Relaxed structures: Zn0.4375Cd0.5625Se/ZnTe on InP(001)

Each layer is strained to the substrate's lattice, and an alloy is one quasirandom cell.

A superlattice of the two layers (Cd14Se24Te24Zn34), relaxed in r2SCAN:
96
Lattice="8.3226 0 0 0 8.3226 0 0 0 36.7115" pbc="T T T"
Zn 0.024 0.023 0.661
Cd 4.129 0.018 0.707
Zn 0.022 4.135 0.702
Cd 4.123 4.134 0.76
Se 6.365 4.157 2.147
Se 6.359 8.32 2.091
Se 1.953 0.097 2.188
Se 1.937 4.049 2.247
Zn 1.998 2.045 3.685
Cd 6.292 2.053 3.725
Cd 2.012 6.257 3.703
Cd 6.308 6.263 3.72
Se 4.02 2.069 5.074
Se 4.154 6.236 5.223
Se 0.116 1.953 5.252
Se 0.002 6.356 5.396
Zn 0.029 0.037 6.79
Cd 4.1 0.042 6.77
Cd 0.028 4.11 6.75
Cd 4.089 4.103 6.76
Se 6.342 0.116 8.182
Se 6.233 4.043 8.284
Se 1.949 8.318 8.316
Se 2.045 4.158 8.419
Zn 2.011 2.051 9.69
Zn 6.306 2.051 9.68
Zn 2.003 6.264 9.703
Cd 6.306 6.269 9.695
Se 4.157 2.037 10.896
Se 4.037 6.256 11.035
Se 8.319 2.067 11.134
Se 0.114 6.242 11.269
Zn 0.028 4.113 12.549
Cd 4.098 4.096 12.523
Zn 0.03 0.036 12.563
Cd 4.104 0.039 12.585
Se 6.329 4.146 13.923
Se 6.344 0.003 13.953
Se 1.953 0.12 14.096
Se 1.963 4.016 14.071
Cd 2.037 6.222 15.514
Cd 6.279 6.227 15.525
Zn 2.033 2.073 15.578
Cd 6.268 2.084 15.558
Se 4.05 2.078 17.004
Se 0.094 2.087 17.089
Se 4.154 6.238 17.086
Se -0.001 6.234 17.174
Zn 0.022 0.022 18.448
Zn 4.134 0.017 18.399
Zn 4.133 4.139 18.394
Zn 0.021 4.139 18.465
Te 2.094 0.007 20.02
Te 6.227 0.026 19.968
Te 6.221 4.144 19.972
Te 2.098 4.162 20.023
Zn 6.236 6.251 21.524
Zn 2.098 2.085 21.587
Zn 6.236 2.085 21.569
Zn 2.097 6.249 21.58
Te 0.001 2.092 23.135
Te 4.182 6.251 23.135
Te 8.314 6.252 23.117
Te 4.173 2.091 23.154
Zn 0.006 0.006 24.701
Zn 4.178 0.004 24.71
Zn 0.006 4.179 24.703
Zn 4.178 4.178 24.713
Te 2.092 0.01 26.272
Te 6.253 0.011 26.281
Te 2.092 4.175 26.276
Te 6.253 4.173 26.285
Zn 2.103 2.091 27.85
Zn 2.103 6.256 27.849
Zn 6.249 2.091 27.854
Zn 6.249 6.256 27.852
Te 0.014 2.084 29.412
Te 4.176 2.087 29.443
Te 0.014 6.253 29.404
Te 4.176 6.253 29.436
Zn 0.012 0.002 30.982
Zn 4.18 0.004 31.025
Zn 0.012 4.173 30.969
Zn 4.18 4.175 31.015
Te 2.07 4.172 32.556
Te 6.282 4.175 32.57
Te 2.071 8.318 32.571
Te 6.281 8.312 32.585
Zn 2.039 2.091 34.121
Zn 6.305 2.089 34.133
Zn 2.045 6.237 34.151
Zn 6.313 6.235 34.179
Te 4.166 2.094 35.593
Te 4.163 6.222 35.64
Te 0.014 2.09 35.777
Te 0.035 6.23 35.828
